Relaxed structures from a DFT study of these cases:
- Au (Fm-3m)
- pseudomorphic Au on Ir(100)

They can include metastable forms and reference structures, such as a clean host or a free molecule. Learned potentials proposed many of the starting structures, and made any amorphous part.

Whole layers (AuIr9), relaxed in r2SCAN+rVV10 with the first 2 atoms held:
10
Lattice="2.7111 0 0 0 2.7111 0 0 0 37.3" pbc="T T F"
Ir 0 0 2
Ir 1.355 1.355 3.917
Ir 0 0 5.829
Ir 1.355 1.355 7.761
Ir 0 0 9.672
Ir 1.355 1.355 11.581
Ir 0 0 13.509
Ir 1.355 1.355 15.442
Ir 0 0 17.277
Au 1.355 1.355 19.411

Whole layers (AuIr9), relaxed in PBEsol with the first 2 atoms held:
10
Lattice="2.7085 0 0 0 2.7085 0 0 0 37.2649" pbc="T T F"
Ir 0 0 1.998
Ir 1.354 1.354 3.913
Ir 0 0 5.82
Ir 1.354 1.354 7.749
Ir 0 0 9.657
Ir 1.354 1.354 11.564
Ir 0 0 13.489
Ir 1.354 1.354 15.419
Ir 0 0 17.253
Au 1.354 1.354 19.366

Whole layers (AuIr9), relaxed in rev-vdW-DF2 with the first 2 atoms held:
10
Lattice="2.7288 0 0 0 2.7288 0 0 0 37.5443" pbc="T T F"
Ir 0 0 2.013
Ir 1.364 1.364 3.943
Ir 0 0 5.864
Ir 1.364 1.364 7.808
Ir 0 0 9.731
Ir 1.364 1.364 11.652
Ir 0 0 13.592
Ir 1.364 1.364 15.537
Ir 0 0 17.384
Au 1.364 1.364 19.536

Whole layers (AuIr9), relaxed in RPBE with the first 2 atoms held:
10
Lattice="2.7481 0 0 0 2.7481 0 0 0 37.8099" pbc="T T F"
Ir 0 0 2.027
Ir 1.374 1.374 3.97
Ir 0 0 5.905
Ir 1.374 1.374 7.864
Ir 0 0 9.801
Ir 1.374 1.374 11.737
Ir 0 0 13.691
Ir 1.374 1.374 15.652
Ir 0 0 17.508
Au 1.375 1.375 19.698

Whole layers (Au2Ir9), relaxed in r2SCAN+rVV10 with the first 2 atoms held:
11
Lattice="2.7111 0 0 0 2.7111 0 0 0 37.3" pbc="T T F"
Ir 0 0 2
Ir 1.355 1.355 3.917
Ir 2.711 2.711 5.829
Ir 1.355 1.355 7.761
Ir 2.71 2.71 9.671
Ir 1.354 1.354 11.581
Ir 2.71 2.71 13.507
Ir 1.354 1.354 15.444
Ir 2.71 2.71 17.276
Au 1.352 1.352 19.433
Au 2.705 2.705 21.699

Whole layers (Au2Ir9), relaxed in PBEsol with the first 2 atoms held:
11
Lattice="2.7085 0 0 0 2.7085 0 0 0 37.2649" pbc="T T F"
Ir 0 0 1.998
Ir 1.354 1.354 3.913
Ir 2.707 2.707 5.822
Ir 1.352 1.352 7.751
Ir 2.705 2.705 9.66
Ir 1.35 1.35 11.568
Ir 2.704 2.704 13.492
Ir 1.349 1.349 15.426
Ir 2.702 2.702 17.259
Au 1.347 1.347 19.404
Au 2.7 2.7 21.635

Whole layers (Au2Ir9), relaxed in rev-vdW-DF2 with the first 2 atoms held:
11
Lattice="2.7288 0 0 0 2.7288 0 0 0 37.5443" pbc="T T F"
Ir 0 0 2.013
Ir 1.364 1.364 3.943
Ir 0.001 0.001 5.865
Ir 1.367 1.367 7.809
Ir 0.004 0.004 9.732
Ir 1.369 1.369 11.654
Ir 0.006 0.006 13.593
Ir 1.371 1.371 15.541
Ir 0.007 0.007 17.387
Au 1.373 1.373 19.56
Au 0.01 0.01 21.846

Whole layers (Au2Ir9), relaxed in RPBE with the first 2 atoms held:
11
Lattice="2.7481 0 0 0 2.7481 0 0 0 37.8099" pbc="T T F"
Ir 0 0 2.027
Ir 1.374 1.374 3.97
Ir 0.001 0.001 5.905
Ir 1.375 1.375 7.863
Ir 0.002 0.002 9.799
Ir 1.376 1.376 11.735
Ir 0.002 0.002 13.687
Ir 1.377 1.377 15.65
Ir 0.003 0.003 17.505
Au 1.379 1.379 19.714
Au 0.01 0.01 22.066

Whole layers (Au3Ir9), relaxed in r2SCAN+rVV10 with the first 2 atoms held:
12
Lattice="2.7111 0 0 0 2.7111 0 0 0 37.3" pbc="T T F"
Ir 0 0 2
Ir 1.355 1.355 3.917
Ir 2.711 2.711 5.828
Ir 1.355 1.355 7.759
Ir 2.71 2.71 9.669
Ir 1.354 1.354 11.578
Ir 2.709 2.709 13.503
Ir 1.353 1.353 15.438
Ir 2.708 2.708 17.273
Au 1.349 1.349 19.427
Au 2.702 2.702 21.699
Au 1.346 1.346 23.966

Whole layers (Au3Ir9), relaxed in PBEsol with the first 2 atoms held:
12
Lattice="2.7085 0 0 0 2.7085 0 0 0 37.2649" pbc="T T F"
Ir 0 0 1.998
Ir 1.354 1.354 3.913
Ir 2.708 2.708 5.821
Ir 1.353 1.353 7.75
Ir 2.706 2.706 9.658
Ir 1.351 1.351 11.566
Ir 2.705 2.705 13.49
Ir 1.35 1.35 15.422
Ir 2.704 2.704 17.258
Au 1.346 1.346 19.398
Au 2.692 2.692 21.646
Au 1.335 1.335 23.872

Whole layers (Au3Ir9), relaxed in rev-vdW-DF2 with the first 2 atoms held:
12
Lattice="2.7288 0 0 0 2.7288 0 0 0 37.5443" pbc="T T F"
Ir 0 0 2.013
Ir 1.364 1.364 3.943
Ir 0.001 0.001 5.865
Ir 1.367 1.367 7.809
Ir 0.003 0.003 9.732
Ir 1.369 1.369 11.654
Ir 0.005 0.005 13.592
Ir 1.37 1.37 15.54
Ir 0.006 0.006 17.388
Au 1.373 1.373 19.558
Au 0.018 0.018 21.849
Au 1.387 1.387 24.133

Whole layers (Au3Ir9), relaxed in RPBE with the first 2 atoms held:
12
Lattice="2.7481 0 0 0 2.7481 0 0 0 37.8099" pbc="T T F"
Ir 0 0 2.027
Ir 1.374 1.374 3.97
Ir 0.001 0.001 5.905
Ir 1.376 1.376 7.863
Ir 0.003 0.003 9.799
Ir 1.378 1.378 11.734
Ir 0.005 0.005 13.686
Ir 1.38 1.38 15.648
Ir 0.006 0.006 17.506
Au 1.385 1.385 19.712
Au 0.029 0.029 22.064
Au 1.408 1.408 24.418

Whole layers (AuIr9, net moment 1 μB), relaxed in r2SCAN+rVV10 with the first 2 atoms held:
10
Lattice="2.7111 0 0 0 2.7111 0 0 0 37.3" pbc="T T F"
Ir 0 0 2
Ir 1.355 1.355 3.917
Ir 0 0 5.829
Ir 1.355 1.355 7.757
Ir 0 0 9.665
Ir 1.355 1.355 11.584
Ir 0 0 13.52
Ir 1.355 1.355 15.359
Au 0 0 17.507
Ir 1.355 1.355 19.604

Whole layers (AuIr9), relaxed in PBEsol with the first 2 atoms held:
10
Lattice="2.7085 0 0 0 2.7085 0 0 0 37.2649" pbc="T T F"
Ir 0 0 1.998
Ir 1.354 1.354 3.913
Ir 0 0 5.822
Ir 1.354 1.354 7.746
Ir 0 0 9.655
Ir 1.354 1.354 11.571
Ir 0 0 13.504
Ir 1.354 1.354 15.344
Au 0 0 17.47
Ir 1.354 1.354 19.54

Whole layers (AuIr9), relaxed in rev-vdW-DF2 with the first 2 atoms held:
10
Lattice="2.7288 0 0 0 2.7288 0 0 0 37.5443" pbc="T T F"
Ir 0 0 2.013
Ir 1.364 1.364 3.943
Ir 0 0 5.866
Ir 1.364 1.364 7.804
Ir 0 0 9.727
Ir 1.364 1.364 11.657
Ir 0 0 13.605
Ir 1.364 1.364 15.458
Au 0 0 17.615
Ir 1.364 1.364 19.723

Whole layers (AuIr9, net moment 0.5 μB), relaxed in RPBE with the first 2 atoms held:
10
Lattice="2.7481 0 0 0 2.7481 0 0 0 37.8099" pbc="T T F"
Ir 0 0 2.027
Ir 1.374 1.374 3.97
Ir 0 0 5.907
Ir 1.374 1.374 7.86
Ir 0 0 9.796
Ir 1.374 1.374 11.74
Ir 0 0 13.703
Ir 1.374 1.374 15.566
Au 0 0 17.762
Ir 1.374 1.374 19.905
